Monoclinic ScSb2Se2S2Br from first principles

This crystal was derived from ScBi2S4Br (C2/m; itself a constructed crystal) by replacing Bi by Sb, then replacing 50% of the S by Se in an ordered pattern.

r2SCAN: meta-GGA DFT (our DFT code), gave the structure
HSE06: hybrid DFT (VASP), at the r2SCAN geometry
PBEsol: plane-wave DFT (our DFT code), relaxed for itself

Computing times, on virtual CPUs of a shared AMD EPYC server
Method | k-points | One run
r2SCAN (our DFT code) | 7×7×7 | 2.1 min on 1 CPU
PBEsol (our DFT code) | 7×7×7 | 68 s on 1 CPU
r2SCAN+D3(BJ)-ATM (our DFT code) | 7×7×7 | 63 s on 1 CPU
TASK (GPAW) | 7×7×7 | not given
HSEsol (VASP) | 4×4×4 | not given
HSE06 (VASP) | 4×4×4 | not given
One run is the wall time to compute the 8-atom cell from scratch, at fixed geometry with those k-points, plus any analysis of its bands, orbitals and charges, which differs between methods.

Spin-orbit coupling is left out of the properties listed below, though the crystal holds Sb. The formation energy's elemental references include the Br2 molecule and the S8 molecule.

The crystal is monoclinic (C2/m). Its primitive cell in POSCAR format:
ScSb2Se2S2Br
1.0
0 -3.8119 0
-6.3878 1.906 -0.0184
-1.7611 1.906 -8.5586
Se S Sc Br Sb
2 2 1 1 2
Direct
0.8316 0.9691 0.6942
0.1684 0.0309 0.3058
0.6183 0.2821 0.9545
0.3817 0.7179 0.0455
0 0 0
0.5 0.5 0.5
0.7846 0.3302 0.2391
0.2154 0.6698 0.7609

Property | r2SCAN | HSE06 | PBEsol
Band gap (eV) | 1.54 | 1.90 | 1.14
Formation energy (eV/atom) | −0.963 | n/a | −0.865
Volume per atom (Å³) | 26.03 | n/a | 24.21
Mean static permittivity | n/a | n/a | 42.8
Bulk modulus (GPa) | n/a | n/a | 33
Harmonic-mean electron mass (m_e) | 0.357 | n/a | 0.560

In r2SCAN the gap is indirect; the valence edge is mainly Se p and S p.

At 0 K, r2SCAN finds no imaginary vibration at the zone centre. Its r2SCAN energy of mixing from ScSb2S4Br and ScSb2Se4Br in the C2/m structure is −16 meV/atom.